Relaxed surfaces of CoRuSbTe3 (P21)

Miller indices refer to the conventional cell with roughly a = 6.3 Å, b = 6.3 Å, c = 6.3 Å, beta = 90.1°. A slab's termination, or an adsorbate's site, needn't be the most stable one. Unless it was free, the lattice is the bulk crystal's, which may come from another functional.

A (001) slab (4 Co, 4 Ru, 4 Sb and 12 Te atoms), relaxed in r2SCAN+rVV10:
24
Lattice="6.3309 0 0 0 6.3371 0 0 0 25.5742" pbc="T T F"
Te 2.284 0.861 7.136
Te 0.86 4.167 7.31
Ru 3.128 3.163 8.101
Co 0.077 6.319 8.268
Te 5.506 2.333 8.778
Sb 3.964 5.558 8.794
Sb 2.286 2.325 10.359
Te 0.765 5.441 10.429
Co 6.274 3.144 11.191
Ru 3.095 6.313 11.18
Te 5.445 0.799 12.012
Te 3.915 3.922 11.983
Te 2.25 0.753 13.591
Te 0.72 3.968 13.562
Ru 3.069 3.145 14.395
Co 6.222 6.313 14.383
Te 5.4 2.273 15.145
Sb 3.878 5.493 15.215
Sb 2.201 2.39 16.78
Te 0.659 5.501 16.796
Co 6.088 3.151 17.306
Ru 3.037 6.332 17.473
Te 5.304 0.999 18.264
Te 3.881 4.03 18.438

A (010) slab (4 Co, 4 Ru, 4 Sb and 12 Te atoms), relaxed in r2SCAN+rVV10 with the first 12 atoms held:
24
Lattice="6.3309 0 0 0.0554 6.3494 0 0 0 25.5837" pbc="T T F"
Te 5.514 0.756 10.379
Sb 2.382 5.582 10.413
Ru 3.186 1.584 11.219
Co 0.042 4.76 11.215
Te 0.832 2.402 12.037
Te 4.023 3.971 11.996
Te 0.873 5.593 13.547
Sb 4.005 0.767 13.582
Co 6.344 1.589 14.384
Ru 3.2 4.766 14.388
Te 2.363 2.378 15.165
Te 5.554 3.947 15.205
Te 1.03 5.745 7.267
Sb 4.268 0.735 7.355
Ru 3.26 4.835 8.124
Co 0.075 1.576 8.276
Te 2.428 2.418 8.729
Te 5.647 3.959 8.796
Te 5.579 0.794 16.784
Sb 2.428 5.616 16.818
Co 0.051 4.748 17.347
Ru 3.197 1.687 17.455
Te 0.959 2.588 18.308
Te 4.189 4.015 18.381

A (100) slab (4 Co, 4 Ru, 4 Sb and 12 Te atoms), relaxed in r2SCAN+rVV10 with the first 12 atoms held:
24
Lattice="6.3496 0 0 0 6.3371 0 0 0 25.5722" pbc="T T F"
Te 5.546 4.001 10.384
Te 2.354 5.511 10.397
Co 1.534 3.164 11.209
Co 4.705 6.333 11.207
Te 0.694 0.832 12.032
Te 3.885 2.343 12.019
Sb 0.692 3.966 13.541
Te 3.896 5.552 13.55
Ru 4.683 3.16 14.38
Ru 1.501 6.329 14.366
Sb 5.492 0.798 15.205
Te 2.288 2.383 15.196
Te 3.879 5.544 7.097
Sb 0.577 4.12 7.364
Ru 4.712 3.198 8.168
Ru 1.611 6.305 8.157
Sb 5.529 0.79 8.798
Te 2.317 2.404 8.813
Te 5.421 4 16.801
Te 2.233 5.504 16.833
Co 4.599 0.046 17.416
Co 1.436 3.111 17.409
Te 0.436 0.944 18.335
Te 3.639 2.249 18.343

A (10-2) slab (8 Co, 8 Ru, 8 Sb and 24 Te atoms), relaxed in r2SCAN+rVV10:
48
Lattice="6.3371 0 0 0 14.115 0 0 0 26.4895" pbc="T T F"
Te 4.066 4.855 7.119
Te 6.055 0.992 7.374
Ru 6.292 3.599 7.661
Te 0.946 6.029 7.949
Sb 2.335 2.732 8.017
Co 3.121 6.162 9.147
Co 6.225 13.581 9.255
Te 3.986 10.288 9.946
Te 3.858 13.7 9.938
Sb 5.48 3.25 10.054
Te 5.483 6.747 10.06
Ru 3.126 2.111 10.382
Ru 6.297 9.18 10.467
Sb 2.356 8.111 10.705
Te 0.845 11.665 10.699
Te 0.744 1.085 10.821
Te 2.267 4.57 10.794
Co 6.312 4.959 11.841
Co 3.171 11.995 11.836
Te 3.933 1.776 12.9
Te 3.981 5.311 12.911
Sb 5.501 8.915 12.879
Te 5.496 12.376 12.925
Ru 3.159 7.774 13.204
Ru 6.327 0.728 13.285
Te 0.813 3.191 13.578
Te 0.764 6.725 13.59
Te 2.328 10.24 13.564
Sb 2.333 13.702 13.611
Co 3.143 3.542 14.648
Co 0.003 10.622 14.653
Te 5.436 3.931 15.696
Te 3.912 7.417 15.668
Sb 5.525 0.39 15.784
Te 4.014 10.952 15.79
Ru 3.128 13.437 16.022
Ru 6.295 6.391 16.107
Te 2.315 1.755 16.429
Sb 2.311 5.252 16.436
Te 0.817 12.329 16.543
Te 0.69 8.917 16.551
Co 3.057 9.036 17.234
Co 6.289 2.34 17.342
Te 4.115 2.473 18.541
Sb 5.504 5.77 18.473
Ru 3.123 4.903 18.829
Te 2.886 7.51 19.116
Te 0.898 3.647 19.37
